Relaxed structures from a DFT study of the reaction SiHCl3(g) → SiHCl2* + Cl* (dissociative adsorption; the two halves go to the two atoms of one dimer) at whichever two nearby dimer atoms give the lowest path (bare Si and bare Si) on clean Si(001)-2×1

They can include metastable forms and reference structures, such as a clean host or a free molecule. Learned potentials proposed many of the starting structures, and made any amorphous part.

A slab (Cl3H33Si113), relaxed in r2SCAN+rVV10 with the first 64 atoms held:
149
Lattice="15.3748 0 0 0 15.3748 0 0 0 27.5" pbc="T T F"
H 1.922 0.789 6
H 5.766 0.789 6
H 9.609 0.789 6
H 13.453 0.789 6
H 1.922 3.055 6
H 5.766 3.055 6
H 9.609 3.055 6
H 13.453 3.055 6
H 1.922 4.633 6
H 5.766 4.633 6
H 9.609 4.633 6
H 13.453 4.633 6
H 1.922 6.899 6
H 5.766 6.899 6
H 9.609 6.899 6
H 13.453 6.899 6
H 1.922 8.476 6
H 5.766 8.476 6
H 9.609 8.476 6
H 13.453 8.476 6
H 1.922 10.742 6
H 5.766 10.742 6
H 9.609 10.742 6
H 13.453 10.742 6
H 1.922 12.32 6
H 5.766 12.32 6
H 9.609 12.32 6
H 13.453 12.32 6
H 1.922 14.586 6
H 5.766 14.586 6
H 9.609 14.586 6
H 13.453 14.586 6
Si 1.922 1.922 6.968
Si 5.766 1.922 6.968
Si 9.609 1.922 6.968
Si 13.453 1.922 6.968
Si 1.922 5.766 6.968
Si 5.766 5.766 6.968
Si 9.609 5.766 6.968
Si 13.453 5.766 6.968
Si 1.922 9.609 6.968
Si 5.766 9.609 6.968
Si 9.609 9.609 6.968
Si 13.453 9.609 6.968
Si 1.922 13.453 6.968
Si 5.766 13.453 6.968
Si 9.609 13.453 6.968
Si 13.453 13.453 6.968
Si 0 1.922 8.327
Si 3.844 1.922 8.327
Si 7.687 1.922 8.327
Si 11.531 1.922 8.327
Si 0 5.766 8.327
Si 3.844 5.766 8.327
Si 7.687 5.766 8.327
Si 11.531 5.766 8.327
Si 0 9.609 8.327
Si 3.844 9.609 8.327
Si 7.687 9.609 8.327
Si 11.531 9.609 8.327
Si 0 13.453 8.327
Si 3.844 13.453 8.327
Si 7.687 13.453 8.327
Si 11.531 13.453 8.327
Si 3.861 0 9.685
Si 7.623 0.001 9.682
Si 11.547 0 9.684
Si 15.311 0 9.681
Si 3.907 3.843 9.683
Si 7.67 3.844 9.687
Si 11.596 3.844 9.682
Si 15.357 3.842 9.683
Si 3.859 7.688 9.685
Si 7.622 7.688 9.681
Si 11.546 7.687 9.685
Si 15.309 7.688 9.68
Si 3.908 11.53 9.684
Si 7.671 11.531 9.686
Si 11.597 11.53 9.682
Si 15.362 11.53 9.686
Si 1.891 0 10.939
Si 9.578 -0.001 10.939
Si 1.949 3.84 10.939
Si 9.641 3.844 10.941
Si 1.888 7.687 10.937
Si 9.576 7.687 10.939
Si 1.955 11.526 10.945
Si 9.642 11.532 10.94
Si 5.738 0.003 11.144
Si 13.425 0 11.139
Si 5.793 3.843 11.144
Si 13.483 3.846 11.141
Si 5.737 7.688 11.141
Si 13.424 7.688 11.14
Si 5.795 11.533 11.144
Si 13.485 11.529 11.142
Si 1.922 1.92 12.269
Si 9.614 1.921 12.266
Si 1.913 5.762 12.257
Si 9.609 5.766 12.269
Si 1.921 9.604 12.273
Si 9.612 9.609 12.267
Si 1.921 13.453 12.264
Si 9.612 13.453 12.268
Si 13.455 1.922 12.547
Si 5.763 5.766 12.55
Si 13.458 5.768 12.549
Si 13.455 13.453 12.547
Si 5.765 1.923 12.557
Si 5.766 9.609 12.552
Si 13.461 9.606 12.553
Si 5.768 13.456 12.552
Si 0.105 1.815 13.802
Si 7.8 1.812 13.802
Si 3.735 2.039 13.81
Si 11.43 2.03 13.802
Si 3.721 5.667 13.776
Si 11.429 5.661 13.801
Si 0.11 5.884 13.806
Si 7.791 5.869 13.803
Si 0.112 9.488 13.815
Si 7.796 9.501 13.802
Si 3.735 9.715 13.8
Si 11.43 9.715 13.802
Si 11.429 13.346 13.802
Si 3.736 13.36 13.798
Si 0.107 13.559 13.799
Si 7.798 13.56 13.805
Si 2.844 0.011 14.541
Si 10.549 0.001 14.538
Si 0.983 3.849 14.531
Si 8.686 3.842 14.535
Si 10.546 7.688 14.539
Si 0.983 11.525 14.533
Si 8.685 11.53 14.537
Si 2.873 7.69 14.585
Si 3.208 11.54 15.241
Si 0.619 -0.001 15.261
Si 8.324 0 15.263
Si 10.91 3.846 15.261
Si 3.206 3.864 15.252
Si 0.621 7.684 15.3
Si 8.318 7.684 15.257
Si 10.91 11.53 15.26
H 5.811 9.798 16.644
Cl 4.561 7.236 17.081
Si 5.359 8.997 17.788
Cl 3.925 9.975 18.826
Cl 6.908 8.556 19.012

A slab (Cl3H33Si113), relaxed in r2SCAN+rVV10 with the first 64 atoms held:
149
Lattice="15.3748 0 0 0 15.3748 0 0 0 27.5" pbc="T T F"
H 1.922 0.789 6
H 5.766 0.789 6
H 9.609 0.789 6
H 13.453 0.789 6
H 1.922 3.055 6
H 5.766 3.055 6
H 9.609 3.055 6
H 13.453 3.055 6
H 1.922 4.633 6
H 5.766 4.633 6
H 9.609 4.633 6
H 13.453 4.633 6
H 1.922 6.899 6
H 5.766 6.899 6
H 9.609 6.899 6
H 13.453 6.899 6
H 1.922 8.476 6
H 5.766 8.476 6
H 9.609 8.476 6
H 13.453 8.476 6
H 1.922 10.742 6
H 5.766 10.742 6
H 9.609 10.742 6
H 13.453 10.742 6
H 1.922 12.32 6
H 5.766 12.32 6
H 9.609 12.32 6
H 13.453 12.32 6
H 1.922 14.586 6
H 5.766 14.586 6
H 9.609 14.586 6
H 13.453 14.586 6
Si 1.922 1.922 6.968
Si 5.766 1.922 6.968
Si 9.609 1.922 6.968
Si 13.453 1.922 6.968
Si 1.922 5.766 6.968
Si 5.766 5.766 6.968
Si 9.609 5.766 6.968
Si 13.453 5.766 6.968
Si 1.922 9.609 6.968
Si 5.766 9.609 6.968
Si 9.609 9.609 6.968
Si 13.453 9.609 6.968
Si 1.922 13.453 6.968
Si 5.766 13.453 6.968
Si 9.609 13.453 6.968
Si 13.453 13.453 6.968
Si 0 1.922 8.327
Si 3.844 1.922 8.327
Si 7.687 1.922 8.327
Si 11.531 1.922 8.327
Si 0 5.766 8.327
Si 3.844 5.766 8.327
Si 7.687 5.766 8.327
Si 11.531 5.766 8.327
Si 0 9.609 8.327
Si 3.844 9.609 8.327
Si 7.687 9.609 8.327
Si 11.531 9.609 8.327
Si 0 13.453 8.327
Si 3.844 13.453 8.327
Si 7.687 13.453 8.327
Si 11.531 13.453 8.327
Si 3.858 0 9.68
Si 7.618 0 9.682
Si 11.55 -0.001 9.693
Si 15.315 0 9.682
Si 3.891 3.842 9.678
Si 7.665 3.847 9.691
Si 11.599 3.846 9.69
Si 15.366 3.841 9.683
Si 3.847 7.687 9.682
Si 7.617 7.687 9.678
Si 11.566 7.686 9.682
Si 15.32 7.687 9.68
Si 3.889 11.534 9.677
Si 7.667 11.528 9.691
Si 11.603 11.53 9.687
Si 15.367 11.534 9.683
Si 1.895 0 10.939
Si 9.586 7.684 10.914
Si 9.646 11.531 10.948
Si 9.571 15.37 10.943
Si 9.641 3.843 10.953
Si 1.946 3.853 10.956
Si 1.888 7.688 10.952
Si 1.946 11.523 10.957
Si 5.733 -0.001 11.139
Si 13.431 0 11.148
Si 5.777 3.838 11.128
Si 13.493 3.839 11.142
Si 5.729 7.687 11.13
Si 13.44 7.687 11.144
Si 5.775 11.54 11.125
Si 13.495 11.537 11.14
Si 1.923 1.919 12.263
Si 9.605 1.919 12.28
Si 1.928 5.769 12.279
Si 9.613 5.79 12.27
Si 1.928 9.607 12.28
Si 9.62 9.584 12.257
Si 9.606 13.448 12.286
Si 1.922 13.457 12.265
Si 5.744 1.922 12.544
Si 5.689 5.758 12.525
Si 13.511 5.76 12.546
Si 5.686 9.621 12.517
Si 13.511 9.615 12.545
Si 5.745 13.452 12.545
Si 13.478 1.921 12.559
Si 13.476 13.454 12.559
Si 7.727 5.774 13.735
Si 7.732 9.602 13.704
Si 0.131 1.822 13.815
Si 7.768 1.798 13.803
Si 3.729 2.039 13.808
Si 11.436 2.013 13.8
Si 11.473 5.641 13.777
Si 3.691 5.72 13.809
Si 0.139 5.9 13.839
Si 0.137 9.475 13.839
Si 3.692 9.656 13.809
Si 11.475 9.746 13.776
Si 3.729 13.339 13.808
Si 11.438 13.357 13.805
Si 0.129 13.554 13.815
Si 7.768 13.562 13.81
Si 2.867 0.001 14.541
Si 8.683 3.802 14.537
Si 1.02 3.863 14.531
Si 1.016 11.513 14.531
Si 10.527 15.372 14.545
Si 10.746 7.696 14.55
Si 8.679 11.556 14.555
Si 8.388 7.7 14.91
Si 3.085 7.689 14.967
Si 10.906 3.842 15.241
Si 3.239 3.868 15.246
Si 3.233 11.509 15.241
Si 0.647 0 15.266
Si 0.66 7.688 15.335
Si 10.913 11.533 15.258
Si 8.298 15.371 15.268
Cl 4.105 7.692 16.806
Si 8.084 7.894 17.218
Cl 7.442 9.795 17.648
H 7.175 6.936 17.877
Cl 9.971 7.623 18.01

A slab (Cl3H33Si113), relaxed in r2SCAN+rVV10 with the first 64 atoms held:
149
Lattice="15.3748 0 0 0 15.3748 0 0 0 27.5" pbc="T T F"
H 1.922 0.789 6
H 5.766 0.789 6
H 9.609 0.789 6
H 13.453 0.789 6
H 1.922 3.055 6
H 5.766 3.055 6
H 9.609 3.055 6
H 13.453 3.055 6
H 1.922 4.633 6
H 5.766 4.633 6
H 9.609 4.633 6
H 13.453 4.633 6
H 1.922 6.899 6
H 5.766 6.899 6
H 9.609 6.899 6
H 13.453 6.899 6
H 1.922 8.476 6
H 5.766 8.476 6
H 9.609 8.476 6
H 13.453 8.476 6
H 1.922 10.742 6
H 5.766 10.742 6
H 9.609 10.742 6
H 13.453 10.742 6
H 1.922 12.32 6
H 5.766 12.32 6
H 9.609 12.32 6
H 13.453 12.32 6
H 1.922 14.586 6
H 5.766 14.586 6
H 9.609 14.586 6
H 13.453 14.586 6
Si 1.922 1.922 6.968
Si 5.766 1.922 6.968
Si 9.609 1.922 6.968
Si 13.453 1.922 6.968
Si 1.922 5.766 6.968
Si 5.766 5.766 6.968
Si 9.609 5.766 6.968
Si 13.453 5.766 6.968
Si 1.922 9.609 6.968
Si 5.766 9.609 6.968
Si 9.609 9.609 6.968
Si 13.453 9.609 6.968
Si 1.922 13.453 6.968
Si 5.766 13.453 6.968
Si 9.609 13.453 6.968
Si 13.453 13.453 6.968
Si 0 1.922 8.327
Si 3.844 1.922 8.327
Si 7.687 1.922 8.327
Si 11.531 1.922 8.327
Si 0 5.766 8.327
Si 3.844 5.766 8.327
Si 7.687 5.766 8.327
Si 11.531 5.766 8.327
Si 0 9.609 8.327
Si 3.844 9.609 8.327
Si 7.687 9.609 8.327
Si 11.531 9.609 8.327
Si 0 13.453 8.327
Si 3.844 13.453 8.327
Si 7.687 13.453 8.327
Si 11.531 13.453 8.327
Si 3.859 0 9.686
Si 7.623 -0.001 9.684
Si 11.544 -0.001 9.686
Si 15.308 -0.001 9.683
Si 3.909 3.844 9.682
Si 7.67 3.844 9.685
Si 11.594 3.844 9.681
Si 15.359 3.844 9.684
Si 3.861 7.687 9.686
Si 7.624 7.687 9.683
Si 11.549 7.686 9.683
Si 15.31 7.688 9.682
Si 3.909 11.532 9.681
Si 7.672 11.531 9.685
Si 11.597 11.532 9.68
Si 15.36 11.531 9.685
Si 1.889 0.001 10.941
Si 1.954 3.844 10.939
Si 9.64 3.844 10.939
Si 1.89 7.689 10.941
Si 9.582 7.682 10.938
Si 1.955 11.532 10.94
Si 9.643 11.53 10.937
Si 9.576 15.369 10.945
Si 5.736 0.001 11.143
Si 5.794 3.847 11.143
Si 13.481 3.844 11.14
Si 5.737 7.687 11.143
Si 13.423 7.689 11.142
Si 5.794 11.532 11.141
Si 13.482 11.532 11.141
Si 13.421 15.373 11.143
Si 1.92 1.923 12.267
Si 9.611 1.921 12.263
Si 1.919 5.766 12.267
Si 9.61 5.763 12.27
Si 1.923 9.611 12.269
Si 9.619 9.604 12.255
Si 9.61 13.446 12.274
Si 1.918 13.453 12.268
Si 13.451 1.922 12.549
Si 13.451 5.766 12.548
Si 5.768 9.611 12.549
Si 5.763 1.925 12.551
Si 5.766 5.767 12.555
Si 13.448 9.612 12.551
Si 5.765 13.453 12.552
Si 13.445 13.45 12.553
Si 0.104 1.815 13.802
Si 7.795 1.826 13.795
Si 3.734 2.031 13.805
Si 11.423 2.029 13.8
Si 3.734 5.658 13.802
Si 11.426 5.66 13.804
Si 0.103 5.873 13.803
Si 7.795 5.882 13.809
Si 0.103 9.503 13.802
Si 7.811 9.509 13.773
Si 3.741 9.715 13.804
Si 11.42 9.727 13.806
Si 3.736 13.347 13.802
Si 11.42 13.333 13.816
Si 0.101 13.558 13.803
Si 7.794 13.557 13.802
Si 2.848 0.001 14.537
Si 0.986 3.844 14.539
Si 8.683 3.853 14.538
Si 2.847 7.688 14.535
Si 10.545 7.693 14.532
Si 0.986 11.531 14.54
Si 10.546 15.37 14.534
Si 8.66 11.532 14.581
Si 8.321 0.009 15.241
Si 0.624 -0.001 15.26
Si 3.211 3.845 15.264
Si 10.907 3.843 15.262
Si 0.623 7.689 15.261
Si 8.322 7.707 15.252
Si 3.214 11.531 15.258
Si 10.91 11.527 15.3
H 5.743 13.63 16.644
Cl 6.939 11.042 17.073
Si 6.187 12.819 17.785
Cl 7.656 13.767 18.804
Cl 4.641 12.42 19.026

A slab (Cl3H33Si113), relaxed in r2SCAN+rVV10 with the first 64 atoms held:
149
Lattice="15.3748 0 0 0 15.3748 0 0 0 27.5" pbc="T T F"
H 1.922 0.789 6
H 5.766 0.789 6
H 9.609 0.789 6
H 13.453 0.789 6
H 1.922 3.055 6
H 5.766 3.055 6
H 9.609 3.055 6
H 13.453 3.055 6
H 1.922 4.633 6
H 5.766 4.633 6
H 9.609 4.633 6
H 13.453 4.633 6
H 1.922 6.899 6
H 5.766 6.899 6
H 9.609 6.899 6
H 13.453 6.899 6
H 1.922 8.476 6
H 5.766 8.476 6
H 9.609 8.476 6
H 13.453 8.476 6
H 1.922 10.742 6
H 5.766 10.742 6
H 9.609 10.742 6
H 13.453 10.742 6
H 1.922 12.32 6
H 5.766 12.32 6
H 9.609 12.32 6
H 13.453 12.32 6
H 1.922 14.586 6
H 5.766 14.586 6
H 9.609 14.586 6
H 13.453 14.586 6
Si 1.922 1.922 6.968
Si 5.766 1.922 6.968
Si 9.609 1.922 6.968
Si 13.453 1.922 6.968
Si 1.922 5.766 6.968
Si 5.766 5.766 6.968
Si 9.609 5.766 6.968
Si 13.453 5.766 6.968
Si 1.922 9.609 6.968
Si 5.766 9.609 6.968
Si 9.609 9.609 6.968
Si 13.453 9.609 6.968
Si 1.922 13.453 6.968
Si 5.766 13.453 6.968
Si 9.609 13.453 6.968
Si 13.453 13.453 6.968
Si 0 1.922 8.327
Si 3.844 1.922 8.327
Si 7.687 1.922 8.327
Si 11.531 1.922 8.327
Si 0 5.766 8.327
Si 3.844 5.766 8.327
Si 7.687 5.766 8.327
Si 11.531 5.766 8.327
Si 0 9.609 8.327
Si 3.844 9.609 8.327
Si 7.687 9.609 8.327
Si 11.531 9.609 8.327
Si 0 13.453 8.327
Si 3.844 13.453 8.327
Si 7.687 13.453 8.327
Si 11.531 13.453 8.327
Si 3.87 -0.001 9.69
Si 7.63 0 9.688
Si 11.548 0.004 9.684
Si 15.318 0.002 9.68
Si 3.899 3.841 9.676
Si 7.673 3.842 9.687
Si 11.59 3.844 9.687
Si 15.353 3.843 9.688
Si 3.865 7.689 9.686
Si 7.635 7.689 9.682
Si 11.566 7.686 9.674
Si 15.321 7.686 9.678
Si 3.9 11.532 9.68
Si 7.658 11.531 9.684
Si 11.574 11.529 9.69
Si 15.355 11.532 9.685
Si 1.896 0 10.94
Si 1.948 3.843 10.94
Si 1.896 7.687 10.941
Si 9.604 7.684 10.922
Si 1.948 11.532 10.942
Si 9.587 0.009 10.951
Si 9.637 3.844 10.955
Si 9.614 11.524 10.956
Si 13.43 0.013 11.133
Si 5.784 3.832 11.127
Si 13.476 3.846 11.15
Si 5.747 7.695 11.141
Si 13.438 7.678 11.134
Si 5.779 11.537 11.141
Si 13.469 11.531 11.135
Si 5.747 15.367 11.157
Si 1.921 1.921 12.267
Si 9.604 1.927 12.298
Si 1.92 5.763 12.268
Si 9.645 5.778 12.25
Si 1.921 9.61 12.267
Si 9.577 9.588 12.261
Si 1.923 13.455 12.269
Si 9.546 13.456 12.27
Si 5.739 5.755 12.518
Si 13.473 9.604 12.533
Si 13.474 13.462 12.528
Si 5.762 1.925 12.557
Si 13.451 1.922 12.562
Si 13.451 5.767 12.561
Si 5.76 9.618 12.551
Si 5.779 13.446 12.572
Si 7.783 5.785 13.716
Si 0.11 1.816 13.807
Si 7.779 1.818 13.834
Si 3.733 2.031 13.806
Si 11.427 2.048 13.835
Si 3.732 5.657 13.8
Si 11.41 5.695 13.798
Si 0.109 5.875 13.808
Si 0.112 9.492 13.808
Si 11.431 9.571 13.754
Si 3.733 9.718 13.799
Si 7.795 9.668 13.789
Si 3.738 13.343 13.805
Si 7.807 13.458 13.839
Si 11.438 13.478 13.763
Si 0.111 13.565 13.806
Si 10.448 0.062 14.548
Si 0.996 3.846 14.541
Si 2.86 7.688 14.539
Si 0.985 11.528 14.537
Si 10.422 11.528 14.529
Si 2.854 15.372 14.541
Si 8.712 3.824 14.572
Si 8.392 7.696 14.938
Si 10.795 7.652 14.963
Si 8.229 11.538 15.198
Si 8.245 15.342 15.245
Si 0.629 0.002 15.268
Si 3.221 3.847 15.268
Si 10.938 3.876 15.27
Si 0.633 7.683 15.276
Si 3.207 11.528 15.262
Cl 11.49 7.704 16.922
Cl 5.461 7.793 16.959
Si 7.497 7.444 17.073
Cl 7.784 5.495 17.677
H 8.015 8.313 18.147

A slab (Cl3H33Si113), relaxed in r2SCAN+rVV10 with the first 64 atoms held:
149
Lattice="15.3748 0 0 0 15.3748 0 0 0 27.5" pbc="T T F"
H 1.922 0.789 6
H 5.766 0.789 6
H 9.609 0.789 6
H 13.453 0.789 6
H 1.922 3.055 6
H 5.766 3.055 6
H 9.609 3.055 6
H 13.453 3.055 6
H 1.922 4.633 6
H 5.766 4.633 6
H 9.609 4.633 6
H 13.453 4.633 6
H 1.922 6.899 6
H 5.766 6.899 6
H 9.609 6.899 6
H 13.453 6.899 6
H 1.922 8.476 6
H 5.766 8.476 6
H 9.609 8.476 6
H 13.453 8.476 6
H 1.922 10.742 6
H 5.766 10.742 6
H 9.609 10.742 6
H 13.453 10.742 6
H 1.922 12.32 6
H 5.766 12.32 6
H 9.609 12.32 6
H 13.453 12.32 6
H 1.922 14.586 6
H 5.766 14.586 6
H 9.609 14.586 6
H 13.453 14.586 6
Si 1.922 1.922 6.968
Si 5.766 1.922 6.968
Si 9.609 1.922 6.968
Si 13.453 1.922 6.968
Si 1.922 5.766 6.968
Si 5.766 5.766 6.968
Si 9.609 5.766 6.968
Si 13.453 5.766 6.968
Si 1.922 9.609 6.968
Si 5.766 9.609 6.968
Si 9.609 9.609 6.968
Si 13.453 9.609 6.968
Si 1.922 13.453 6.968
Si 5.766 13.453 6.968
Si 9.609 13.453 6.968
Si 13.453 13.453 6.968
Si 0 1.922 8.327
Si 3.844 1.922 8.327
Si 7.687 1.922 8.327
Si 11.531 1.922 8.327
Si 0 5.766 8.327
Si 3.844 5.766 8.327
Si 7.687 5.766 8.327
Si 11.531 5.766 8.327
Si 0 9.609 8.327
Si 3.844 9.609 8.327
Si 7.687 9.609 8.327
Si 11.531 9.609 8.327
Si 0 13.453 8.327
Si 3.844 13.453 8.327
Si 7.687 13.453 8.327
Si 11.531 13.453 8.327
Si 3.858 0 9.686
Si 7.622 0.001 9.68
Si 11.546 0 9.687
Si 15.311 0 9.683
Si 3.9 3.842 9.678
Si 7.67 3.841 9.683
Si 11.588 3.844 9.689
Si 15.353 3.842 9.685
Si 3.858 7.687 9.684
Si 7.631 7.688 9.678
Si 11.561 7.687 9.679
Si 15.313 7.688 9.683
Si 3.905 11.533 9.677
Si 7.678 11.531 9.688
Si 11.589 11.53 9.691
Si 15.354 11.532 9.686
Si 1.889 0.001 10.944
Si 9.574 0 10.939
Si 1.948 3.844 10.939
Si 1.891 7.687 10.944
Si 9.593 7.688 10.925
Si 1.952 11.534 10.935
Si 9.63 3.842 10.952
Si 9.637 11.522 10.967
Si 5.737 0 11.142
Si 13.425 0.001 11.145
Si 5.789 3.834 11.127
Si 13.479 3.845 11.147
Si 5.743 7.688 11.13
Si 13.433 7.688 11.147
Si 5.794 11.541 11.128
Si 13.479 11.53 11.15
Si 1.924 1.924 12.268
Si 9.605 1.916 12.277
Si 1.919 5.763 12.271
Si 9.636 5.777 12.25
Si 1.928 9.614 12.263
Si 9.653 9.586 12.275
Si 1.927 13.452 12.268
Si 9.605 13.459 12.276
Si 5.748 5.758 12.522
Si 5.755 9.618 12.524
Si 5.764 1.922 12.551
Si 13.457 1.921 12.557
Si 13.454 5.765 12.558
Si 13.456 9.609 12.563
Si 5.768 13.453 12.551
Si 13.459 13.456 12.556
Si 7.785 5.79 13.744
Si 0.113 1.82 13.809
Si 7.786 1.797 13.814
Si 3.738 2.035 13.805
Si 11.426 2.016 13.811
Si 3.738 5.649 13.794
Si 11.409 5.7 13.779
Si 0.107 5.875 13.813
Si 0.118 9.511 13.8
Si 7.79 9.582 13.753
Si 3.744 9.734 13.792
Si 11.426 9.663 13.819
Si 3.742 13.345 13.804
Si 11.427 13.364 13.806
Si 0.115 13.563 13.809
Si 7.79 13.576 13.815
Si 2.866 0.002 14.54
Si 0.998 3.849 14.548
Si 8.717 3.802 14.528
Si 2.885 7.694 14.515
Si 1.006 11.536 14.543
Si 8.719 11.571 14.538
Si 10.522 0.002 14.558
Si 8.479 7.683 14.972
Si 10.882 7.667 14.969
Si 10.923 3.861 15.221
Si 0.675 7.698 15.238
Si 10.924 11.526 15.222
Si 0.644 0.003 15.262
Si 8.293 0 15.289
Si 3.227 3.847 15.272
Si 3.234 11.533 15.272
Cl 7.722 7.683 16.91
Cl 13.314 6.286 17.204
Si 11.563 7.374 17.192
H 10.591 6.624 18.013
Cl 11.908 9.168 18.122

A slab (Cl3H33Si113), relaxed in r2SCAN+rVV10 with the first 64 atoms held:
149
Lattice="15.3748 0 0 0 15.3748 0 0 0 27.5" pbc="T T F"
H 1.922 0.789 6
H 5.766 0.789 6
H 9.609 0.789 6
H 13.453 0.789 6
H 1.922 3.055 6
H 5.766 3.055 6
H 9.609 3.055 6
H 13.453 3.055 6
H 1.922 4.633 6
H 5.766 4.633 6
H 9.609 4.633 6
H 13.453 4.633 6
H 1.922 6.899 6
H 5.766 6.899 6
H 9.609 6.899 6
H 13.453 6.899 6
H 1.922 8.476 6
H 5.766 8.476 6
H 9.609 8.476 6
H 13.453 8.476 6
H 1.922 10.742 6
H 5.766 10.742 6
H 9.609 10.742 6
H 13.453 10.742 6
H 1.922 12.32 6
H 5.766 12.32 6
H 9.609 12.32 6
H 13.453 12.32 6
H 1.922 14.586 6
H 5.766 14.586 6
H 9.609 14.586 6
H 13.453 14.586 6
Si 1.922 1.922 6.968
Si 5.766 1.922 6.968
Si 9.609 1.922 6.968
Si 13.453 1.922 6.968
Si 1.922 5.766 6.968
Si 5.766 5.766 6.968
Si 9.609 5.766 6.968
Si 13.453 5.766 6.968
Si 1.922 9.609 6.968
Si 5.766 9.609 6.968
Si 9.609 9.609 6.968
Si 13.453 9.609 6.968
Si 1.922 13.453 6.968
Si 5.766 13.453 6.968
Si 9.609 13.453 6.968
Si 13.453 13.453 6.968
Si 0 1.922 8.327
Si 3.844 1.922 8.327
Si 7.687 1.922 8.327
Si 11.531 1.922 8.327
Si 0 5.766 8.327
Si 3.844 5.766 8.327
Si 7.687 5.766 8.327
Si 11.531 5.766 8.327
Si 0 9.609 8.327
Si 3.844 9.609 8.327
Si 7.687 9.609 8.327
Si 11.531 9.609 8.327
Si 0 13.453 8.327
Si 3.844 13.453 8.327
Si 7.687 13.453 8.327
Si 11.531 13.453 8.327
Si 3.862 0 9.689
Si 7.623 0.001 9.684
Si 11.544 0.001 9.688
Si 15.311 0 9.682
Si 3.903 3.841 9.679
Si 7.672 3.842 9.686
Si 11.593 3.843 9.685
Si 15.358 3.843 9.684
Si 3.857 7.688 9.684
Si 7.628 7.687 9.678
Si 11.56 7.688 9.678
Si 15.313 7.687 9.681
Si 3.903 11.533 9.679
Si 7.671 11.532 9.687
Si 11.589 11.53 9.688
Si 15.355 11.532 9.684
Si 1.891 0 10.942
Si 9.574 0.003 10.948
Si 1.951 3.843 10.939
Si 9.638 3.843 10.95
Si 1.89 7.687 10.943
Si 9.59 7.689 10.923
Si 1.95 11.533 10.938
Si 9.634 11.528 10.955
Si 5.74 0.001 11.15
Si 13.425 0 11.142
Si 5.789 3.832 11.132
Si 13.483 3.845 11.142
Si 5.74 7.687 11.132
Si 13.432 7.687 11.144
Si 5.789 11.541 11.135
Si 13.48 11.529 11.143
Si 9.65 5.777 12.247
Si 1.923 1.923 12.268
Si 9.612 1.923 12.284
Si 1.922 5.762 12.268
Si 1.92 9.613 12.265
Si 9.639 9.595 12.261
Si 1.923 13.452 12.268
Si 9.611 13.456 12.278
Si 5.744 5.758 12.526
Si 5.742 9.615 12.531
Si 13.456 13.453 12.55
Si 5.769 1.924 12.564
Si 13.457 1.922 12.55
Si 13.457 5.763 12.551
Si 13.454 9.61 12.554
Si 5.767 13.453 12.56
Si 7.794 5.786 13.723
Si 0.109 1.817 13.805
Si 7.798 1.814 13.828
Si 3.736 2.032 13.808
Si 11.434 2.032 13.813
Si 3.734 5.655 13.802
Si 11.421 5.692 13.788
Si 0.109 5.872 13.806
Si 0.109 9.5 13.805
Si 7.782 9.585 13.75
Si 3.729 9.719 13.8
Si 11.418 9.673 13.794
Si 3.735 13.344 13.808
Si 11.431 13.354 13.809
Si 0.109 13.557 13.804
Si 7.796 13.573 13.819
Si 2.846 0.001 14.536
Si 0.996 3.845 14.542
Si 2.858 7.686 14.536
Si 0.994 11.528 14.54
Si 8.726 11.567 14.543
Si 10.553 0.007 14.555
Si 8.732 3.82 14.564
Si 8.47 7.679 14.947
Si 10.877 7.679 14.938
Si 10.937 11.514 15.237
Si 0.624 -0.001 15.261
Si 8.325 0.003 15.278
Si 3.222 3.847 15.271
Si 10.954 3.865 15.256
Si 0.633 7.686 15.268
Si 3.219 11.528 15.27
Cl 11.55 7.675 16.908
Cl 5.513 7.886 16.931
Si 7.538 7.494 17.072
Cl 7.788 5.558 17.721
H 8.067 8.388 18.121
